Relaxed structures: P-3m1 SrZn2As2(10-11) on Pm-3m BaSnO3(100)

2 cells of SrZn2As2(10-11) on 4 of BaSnO3(100), with [1-210] along [010]; the film is strained by +1.7% and −1.9% in the plane and +0.2% along its normal. The learned potential PET-MAD placed the film on the substrate, for up to three pairs of terminations. DFT then relaxed up to 6 Å on each side of the interface, with the rest of the substrate held and the rest of the film rigid, and the same atoms of each slab alone.

The interface (28 As, 20 Ba, 60 O, 20 Sn, 14 Sr and 28 Zn atoms), relaxed in r2SCAN+rVV10:
170
Lattice="4.1233 0 0 0 16.4931 0 0 0 56" pbc="T T F"
O 2.059 2.06 7.472
O 2.059 6.183 7.472
O 2.059 10.307 7.472
O 2.059 14.43 7.472
Ba 0.001 -0.001 7.597
Ba 0.001 4.122 7.597
Ba 0.001 8.245 7.597
Ba 0.001 12.369 7.597
O 0 2.06 9.533
Sn 2.061 2.059 9.511
O 2.062 4.122 9.533
O 0 6.183 9.533
Sn 2.061 6.183 9.511
O 2.062 8.245 9.533
O 0 10.306 9.533
Sn 2.061 10.306 9.511
O 2.062 12.368 9.533
O 0 14.43 9.533
Sn 2.061 14.429 9.511
O 2.062 16.491 9.533
O 2.061 2.062 11.582
Ba 4.121 4.12 11.611
O 2.061 6.185 11.582
Ba 4.121 8.244 11.611
O 2.061 10.309 11.582
Ba 4.121 12.367 11.611
O 2.061 14.432 11.582
Ba 4.121 16.49 11.611
O 2.062 0 13.646
O 0 2.062 13.646
Sn 2.062 2.062 13.646
O 2.062 4.123 13.646
O 0 6.185 13.646
Sn 2.062 6.185 13.646
O 2.062 8.246 13.646
O 0 10.308 13.646
Sn 2.062 10.308 13.646
O 2.062 12.37 13.646
O 0 14.431 13.646
Sn 2.062 14.431 13.646
Ba 0 0 15.707
O 2.062 2.062 15.707
Ba 0 4.123 15.707
O 2.062 6.185 15.707
Ba 0 8.246 15.707
O 2.062 10.308 15.707
Ba 0 12.37 15.707
O 2.062 14.431 15.707
O 2.062 0 17.769
O 0 2.062 17.769
Sn 2.062 2.062 17.769
O 2.062 4.123 17.769
O 0 6.185 17.769
Sn 2.062 6.185 17.769
O 2.062 8.246 17.769
O 0 10.308 17.769
Sn 2.062 10.308 17.769
O 2.062 12.37 17.769
O 0 14.431 17.769
Sn 2.062 14.431 17.769
Ba 0 0 19.83
O 2.062 2.062 19.83
Ba 0 4.123 19.83
O 2.062 6.185 19.83
Ba 0 8.246 19.83
O 2.062 10.308 19.83
Ba 0 12.37 19.83
O 2.062 14.431 19.83
O 2.102 0.003 21.897
O 0.041 2.076 21.887
Sn 2.102 2.063 21.899
O 2.075 4.12 21.906
Sn 2.025 6.183 21.885
O 4.085 6.177 21.872
O 2.023 8.249 21.897
Sn 2.023 10.31 21.899
O 4.083 10.322 21.887
O 2.049 12.367 21.906
O 0.039 14.423 21.872
Sn 2.099 14.429 21.885
Ba 0.11 0.023 23.929
Ba 0.005 4.106 23.943
O 1.927 6.173 23.936
Ba 4.015 8.27 23.929
Ba 4.12 12.353 23.943
O 2.198 14.42 23.936
O 2.183 2.06 23.981
O 1.942 10.307 23.981
O 3.924 6.38 25.858
O 0.202 14.627 25.858
O 0.215 1.905 25.982
Sn 1.855 6.161 25.98
O 3.91 10.152 25.982
Sn 2.27 14.408 25.98
Sn 2.263 2.08 26.082
O 2.35 4.134 26.071
Sn 1.863 10.327 26.082
O 1.776 12.38 26.071
O 1.834 8.229 26.203
O 2.292 16.476 26.204
Sr 3.744 8.18 27.794
Sr 0.381 16.427 27.794
Zn 3.217 4.456 28.049
Zn 0.91 12.702 28.049
As 1.204 5.719 28.654
As 2.924 13.965 28.654
As 2.714 2.126 28.837
As 1.413 10.371 28.837
Zn 0.811 3.334 29.661
Zn 3.316 11.58 29.661
Zn 1.139 6.3 31.074
Zn 2.99 14.547 31.073
As 3.189 7.47 31.683
As 0.941 15.716 31.683
Sr 3.003 1.494 31.874
Sr 1.126 9.74 31.874
As 0.961 3.89 32.079
As 3.165 12.136 32.079
Zn 3.093 5.152 32.842
Zn 1.031 13.399 32.842
Zn 3.099 7.88 34.161
Zn 1.037 16.127 34.161
As 3.1 0.871 34.922
As 1.038 9.117 34.922
Sr 1.036 3.221 35.129
Sr 3.097 11.467 35.129
As 3.095 5.576 35.339
As 1.033 13.822 35.339
Zn 1.031 6.813 36.1
Zn 3.093 15.059 36.1
Zn 3.099 1.295 37.419
Zn 1.037 9.541 37.419
As 1.038 2.532 38.18
As 3.1 10.778 38.18
Sr 3.097 4.882 38.387
Sr 1.036 13.128 38.387
As 1.033 7.236 38.597
As 3.095 15.483 38.597
Zn 1.031 0.227 39.358
Zn 3.093 8.474 39.358
Zn 1.037 2.955 40.677
Zn 3.099 11.202 40.677
As 3.1 4.192 41.438
As 1.038 12.439 41.438
Sr 1.036 6.542 41.645
Sr 3.097 14.789 41.645
As 1.033 0.651 41.855
As 3.095 8.897 41.855
Zn 3.093 1.888 42.616
Zn 1.031 10.134 42.616
Zn 3.099 4.616 43.935
Zn 1.037 12.863 43.935
As 1.035 5.867 44.652
As 3.097 14.113 44.652
Sr 3.093 8.22 44.883
Sr 1.031 16.467 44.883
As 3.094 2.315 45.122
As 1.032 10.561 45.122
Zn 1.033 3.569 45.864
Zn 3.095 11.816 45.864
Zn 1.033 6.498 47.058
Zn 3.095 14.744 47.058
As 3.094 7.612 48.008
As 1.032 15.858 48.008
Sr 3.092 1.685 48.186
Sr 1.031 9.932 48.186
As 1.032 3.986 48.377
As 3.094 12.233 48.377
Zn 3.094 5.25 48.51
Zn 1.033 13.496 48.51

The strained slab of P-3m1 SrZn2As2(10-11) alone (28 As, 14 Sr and 28 Zn atoms), relaxed in r2SCAN+rVV10:
70
Lattice="4.1233 0 0 0 16.4931 0 0 0 33.6" pbc="T T F"
Zn 3.097 4.515 6.712
Zn 1.036 12.761 6.712
As 1.036 5.771 6.8
As 3.097 14.018 6.8
Sr 3.097 8.056 7.017
Sr 1.036 16.302 7.017
As 3.097 2.143 7.179
As 1.036 10.39 7.179
Zn 1.035 3.23 8.114
Zn 3.097 11.477 8.114
Zn 1.037 6.205 9.306
Zn 3.099 14.451 9.306
As 3.099 7.431 10.075
As 1.037 15.678 10.075
Sr 3.099 1.526 10.304
Sr 1.037 9.773 10.304
As 1.036 3.897 10.522
As 3.098 12.143 10.522
Zn 3.098 5.129 11.257
Zn 1.036 13.376 11.257
Zn 3.103 7.858 12.575
Zn 1.042 16.104 12.575
As 3.104 0.848 13.337
As 1.043 9.095 13.337
Sr 1.04 3.198 13.543
Sr 3.102 11.445 13.543
As 3.099 5.553 13.754
As 1.038 13.799 13.754
Zn 1.036 6.79 14.514
Zn 3.098 15.037 14.514
Zn 3.103 1.272 15.833
Zn 1.042 9.519 15.833
As 1.043 2.509 16.595
As 3.104 10.755 16.595
Sr 3.102 4.859 16.801
Sr 1.04 13.105 16.801
As 1.038 7.214 17.012
As 3.099 15.46 17.012
Zn 1.036 0.204 17.772
Zn 3.098 8.451 17.772
Zn 1.042 2.933 19.091
Zn 3.103 11.179 19.091
As 3.104 4.17 19.853
As 1.043 12.416 19.853
Sr 1.04 6.52 20.059
Sr 3.102 14.766 20.059
As 1.038 0.628 20.27
As 3.099 8.875 20.27
Zn 3.098 1.865 21.03
Zn 1.036 10.112 21.03
Zn 3.103 4.594 22.349
Zn 1.042 12.84 22.349
As 1.04 5.844 23.067
As 3.102 14.091 23.067
Sr 3.098 8.198 23.298
Sr 1.036 16.444 23.298
As 3.099 2.292 23.537
As 1.037 10.539 23.537
Zn 1.038 3.546 24.278
Zn 3.1 11.793 24.278
Zn 1.038 6.475 25.473
Zn 3.1 14.722 25.473
As 3.099 7.589 26.422
As 1.037 15.836 26.422
Sr 3.097 1.663 26.6
Sr 1.035 9.909 26.6
As 1.037 3.964 26.791
As 3.099 12.21 26.791
Zn 3.099 5.227 26.925
Zn 1.038 13.474 26.925

The interface (28 As, 20 Ba, 60 O, 20 Sn, 14 Sr and 28 Zn atoms), relaxed in r2SCAN+rVV10:
170
Lattice="4.1233 0 0 0 16.4931 0 0 0 56" pbc="T T F"
Sn 2.06 2.06 7.369
O 4.122 2.059 7.351
O 2.064 4.122 7.351
Sn 2.06 6.184 7.369
O 4.122 6.182 7.351
O 2.064 8.245 7.351
Sn 2.06 10.307 7.369
O 4.122 10.305 7.351
O 2.064 12.368 7.351
Sn 2.06 14.43 7.369
O 4.122 14.429 7.351
O 2.064 16.491 7.351
Ba 4.122 4.12 9.342
Ba 4.122 8.243 9.342
Ba 4.122 12.366 9.342
Ba 4.122 16.49 9.342
O 2.062 2.061 9.395
O 2.062 6.184 9.395
O 2.062 10.307 9.395
O 2.062 14.43 9.395
O 0.001 2.061 11.451
Sn 2.062 2.06 11.457
O 2.064 4.122 11.452
O 0.001 6.184 11.451
Sn 2.062 6.183 11.457
O 2.064 8.245 11.452
O 0.001 10.308 11.451
Sn 2.062 10.306 11.457
O 2.064 12.368 11.452
O 0.001 14.431 11.451
Sn 2.062 14.43 11.457
O 2.064 16.491 11.452
Ba 0 0 13.512
O 2.062 2.062 13.512
Ba 0 4.123 13.512
O 2.062 6.185 13.512
Ba 0 8.246 13.512
O 2.062 10.308 13.512
Ba 0 12.37 13.512
O 2.062 14.431 13.512
O 2.062 0 15.574
O 0 2.062 15.574
Sn 2.062 2.062 15.574
O 2.062 4.123 15.574
O 0 6.185 15.574
Sn 2.062 6.185 15.574
O 2.062 8.246 15.574
O 0 10.308 15.574
Sn 2.062 10.308 15.574
O 2.062 12.37 15.574
O 0 14.431 15.574
Sn 2.062 14.431 15.574
Ba 0 0 17.635
O 2.062 2.062 17.635
Ba 0 4.123 17.635
O 2.062 6.185 17.635
Ba 0 8.246 17.635
O 2.062 10.308 17.635
Ba 0 12.37 17.635
O 2.062 14.431 17.635
O 2.062 0 19.697
O 0 2.062 19.697
Sn 2.062 2.062 19.697
O 2.062 4.123 19.697
O 0 6.185 19.697
Sn 2.062 6.185 19.697
O 2.062 8.246 19.697
O 0 10.308 19.697
Sn 2.062 10.308 19.697
O 2.062 12.37 19.697
O 0 14.431 19.697
Sn 2.062 14.431 19.697
Ba 0.027 0.012 21.714
Ba 4.12 4.113 21.727
Ba 4.097 8.258 21.713
Ba 0.004 12.36 21.727
O 2.089 2.079 21.77
O 2.026 6.166 21.756
O 2.035 10.326 21.77
O 2.099 14.413 21.756
O 2.118 0 23.755
O 0.052 2.087 23.812
Sn 1.994 6.178 23.808
O 4.055 6.177 23.799
O 2.007 8.246 23.754
O 4.074 10.334 23.811
O 0.071 14.423 23.799
Sn 2.132 14.425 23.808
Sn 2.113 2.074 23.853
O 2.039 4.127 23.855
Sn 2.012 10.32 23.852
O 2.087 12.373 23.854
Ba 3.996 8.245 25.623
Ba 0.131 16.491 25.623
Ba 4.086 4.164 25.792
Ba 0.039 12.409 25.79
O 2.205 1.998 25.932
O 1.913 6.206 25.881
O 1.922 10.245 25.932
O 2.214 14.452 25.881
Zn 1.535 6.412 27.921
Zn 2.597 14.658 27.921
Sr 2.705 1.75 28.54
Sr 1.427 9.998 28.539
As 3.504 7.649 28.696
As 0.629 15.895 28.696
As 0.987 4.175 28.963
As 3.148 12.421 28.963
Zn 3.114 5.304 29.863
Zn 1.021 13.551 29.863
Zn 3.23 8.154 31.126
Zn 0.908 16.4 31.126
As 2.993 1.142 31.803
As 1.145 9.388 31.803
Sr 0.985 3.472 32.015
Sr 3.152 11.718 32.015
As 3.077 5.828 32.294
As 1.058 14.074 32.294
Zn 1.036 7.082 32.997
Zn 3.097 15.328 32.997
Zn 3.103 1.563 34.316
Zn 1.041 9.81 34.316
As 1.042 2.8 35.077
As 3.104 11.047 35.077
Sr 3.101 5.15 35.284
Sr 1.04 13.397 35.284
As 1.037 7.505 35.494
As 3.099 15.752 35.494
Zn 1.036 0.496 36.255
Zn 3.097 8.742 36.255
Zn 1.041 3.224 37.574
Zn 3.103 11.471 37.574
As 3.104 4.461 38.335
As 1.042 12.708 38.335
Sr 1.04 6.811 38.541
Sr 3.101 15.058 38.541
As 1.037 0.919 38.752
As 3.099 9.166 38.752
Zn 3.097 2.157 39.513
Zn 1.036 10.403 39.513
Zn 3.103 4.885 40.831
Zn 1.041 13.132 40.831
As 1.042 6.122 41.593
As 3.104 14.368 41.593
Sr 1.04 0.225 41.799
Sr 3.101 8.472 41.799
As 3.099 2.58 42.01
As 1.037 10.827 42.01
Zn 1.036 3.817 42.771
Zn 3.097 12.064 42.771
Zn 1.041 6.546 44.09
Zn 3.103 14.793 44.09
As 3.101 7.796 44.807
As 1.039 16.043 44.807
Sr 3.097 1.903 45.038
Sr 1.035 10.15 45.038
As 1.036 4.244 45.277
As 3.098 12.491 45.277
Zn 3.099 5.499 46.018
Zn 1.038 13.745 46.018
Zn 1.038 0.181 47.213
Zn 3.099 8.427 47.213
As 3.098 1.295 48.162
As 1.037 9.541 48.162
Sr 1.035 3.615 48.34
Sr 3.096 11.861 48.34
As 3.098 5.916 48.532
As 1.036 14.163 48.532
Zn 1.037 7.179 48.665
Zn 3.099 15.426 48.665
